Relaxed crystal structures

Sr2FeO3Br (P4/nmm), relaxed in PBE:
{"group": "P4/nmm", "origin": 2, "cell": {"a": 3.93, "c": 16.558}, "sites": [["Sr", "2c", 0.25, 0.25, 0.0843], ["Sr", "2c", 0.25, 0.25, 0.301], ["Fe", "2c", 0.25, 0.25, 0.8199], ["O", "2c", 0.25, 0.25, 0.9352], ["O", "4f", 0.75, 0.25, 0.2013], ["Br", "2c", 0.25, 0.25, 0.6093]]}

Fe3O4 (Fd-3m), relaxed in PBE:
{"group": "Fd-3m", "origin": 2, "cell": {"a": 8.387}, "sites": [["Fe", "8a", 0.125, 0.125, 0.125], ["Fe", "16d", 0.5, 0.5, 0.5], ["O", "32e", 0.2545, 0.2545, 0.2545]]}

FeBr2 (P-3m1), relaxed in PBE:
{"group": "P-3m1", "cell": {"a": 3.731, "c": 7.191}, "sites": [["Fe", "1a", 0, 0, 0], ["Br", "2d", "1/3", "2/3", 0.208]]}

Fe2O3 (C2), relaxed in PBE:
{"group": "C2", "cell": {"a": 8.381, "b": 8.392, "c": 6.489, "beta": 107.82}, "sites": [["Fe", "2a", 0, 0, 0], ["Fe", "4c", 0.8336, 0.4703, 0.3166], ["Fe", "4c", 0.0847, 0.723, 0.3067], ["Fe", "4c", 0.181, 0.3506, 0.1741], ["Fe", "2b", 0, 0.1077, 0.5], ["O", "2a", 0, 0.2242, 0], ["O", "2a", 0, 0.7499, 0], ["O", "4c", 0.2564, 0.4706, 0.99], ["O", "4c", 0.0875, 0.9743, 0.329], ["O", "4c", 0.3483, 0.2158, 0.344], ["O", "4c", 0.8278, 0.239, 0.3566], ["O", "4c", 0.0811, 0.4826, 0.3346]]}

SrFe2O6 (P-31m), relaxed in PBE:
{"group": "P-31m", "cell": {"a": 4.938, "c": 5.367}, "sites": [["Sr", "1a", 0, 0, 0], ["Fe", "2d", "1/3", "2/3", 0.5], ["O", "6k", 0.3873, 0, 0.3077]]}

FeBr3 (R-3), relaxed in PBE:
{"group": "R-3", "cell": {"a": 6.573, "c": 20.841}, "sites": [["Fe", "6c", 0, 0, 0.3392], ["Br", "18f", 0.367, 0.0034, 0.0704]]}

FeBr3 (P1), relaxed in PBE:
{"group": "P1", "cell": {"a": 8.646, "b": 8.6, "c": 8.737, "alpha": 98.07, "beta": 79.02, "gamma": 93.21}, "sites": [["Fe", "1a", 0, 0, 0], ["Fe", "1a", 0.4813, -0.0259, 0.1497], ["Fe", "1a", 0.0401, 0.479, 0.8404], ["Fe", "1a", 0.9305, 0.8689, 0.4933], ["Br", "1a", 0.3001, 0.9554, -0.0309], ["Br", "1a", 0.7218, 0.0722, -0.0046], ["Br", "1a", 0.0767, 0.3067, 0.0242], ["Br", "1a", 0.9314, 0.7162, 0.0032], ["Br", "1a", 0.9561, 0.0543, 0.3034], ["Br", "1a", 0.0715, 0.9904, 0.6964], ["Br", "1a", 0.5105, 0.726, 0.2025], ["Br", "1a", 0.41, 0.16, 0.3619], ["Br", "1a", 0.2819, 0.5365, 0.6992], ["Br", "1a", 0.8487, 0.3835, 0.7011], ["Br", "1a", 0.0581, 0.6456, 0.3762], ["Br", "1a", 0.6706, 0.832, 0.5989]]}

Fe4O3Br6 (R3m), relaxed in PBE:
{"group": "R3m", "cell": {"a": 11.369, "c": 13.818}, "sites": [["Fe", "3a", 0, 0, 0], ["Fe", "9b", 0.1106, 0.8894, 0.8289], ["O", "9b", 0.082, 0.918, 0.9485], ["Br", "9b", 0.2165, 0.7835, 0.4182], ["Br", "9b", 0.2285, 0.7715, 0.8207]]}

Fe2OBr4 (P1), relaxed in PBE:
{"group": "P1", "cell": {"a": 9.486, "b": 9.579, "c": 7.179, "alpha": 82.63, "beta": 98.69, "gamma": 113.98}, "sites": [["Fe", "1a", 0, 0, 0], ["Fe", "1a", 0.3717, 0.157, 0.0165], ["Fe", "1a", 0.1914, 0.3553, 0.0775], ["Fe", "1a", -0.0617, 0.7798, 0.5335], ["O", "1a", 0.1876, 1.0043, 0.0074], ["O", "1a", 1.0257, 0.1821, 0.058], ["Br", "1a", 0.589, 1.1186, -0.0158], ["Br", "1a", 1.1727, 0.5759, 0.133], ["Br", "1a", 0.3882, 0.2894, 0.3015], ["Br", "1a", 0.3297, 0.3685, 0.8011], ["Br", "1a", 0.8311, 0.7944, 0.2038], ["Br", "1a", 0.8651, 0.9548, 0.6818], ["Br", "1a", 0.2018, 0.8575, 0.5601], ["Br", "1a", -0.193, 0.5352, 0.6544]]}

FeOBr (I212121), relaxed in PBE:
{"group": "I2_12_12_1", "cell": {"a": 5.398, "b": 6.75, "c": 9.583}, "sites": [["Fe", "4c", 0, 0.25, 0.1004], ["O", "4b", 0.25, 0.3366, 0], ["Br", "4a", 0.1962, 0, 0.25]]}

Fe3O4Br (Cc), relaxed in PBE:
{"group": "Cc", "cell": {"a": 9.498, "b": 7.694, "c": 10.933, "beta": 120.72}, "sites": [["Fe", "4a", 0, 0.2348, 0.25], ["Fe", "4a", 0.8517, 0.007, 0.9389], ["Fe", "4a", 0.1644, 0.0025, 0.061], ["O", "4a", 0.0243, 0.1027, 0.1136], ["O", "4a", -0.0105, 0.9322, 0.8751], ["O", "4a", 0.8096, 0.3457, 0.1655], ["O", "4a", 0.1737, 0.628, 0.8389], ["Br", "4a", 0.8277, 0.2711, 0.5398]]}

SrFeO4 (I41/amd), relaxed in PBE:
{"group": "I4_1/amd", "origin": 2, "cell": {"a": 7.643, "c": 6.525}, "sites": [["Sr", "4a", 0, 0.75, 0.125], ["Fe", "4b", 0, 0.25, 0.375], ["O", "16h", 0, 0.0786, 0.2199]]}
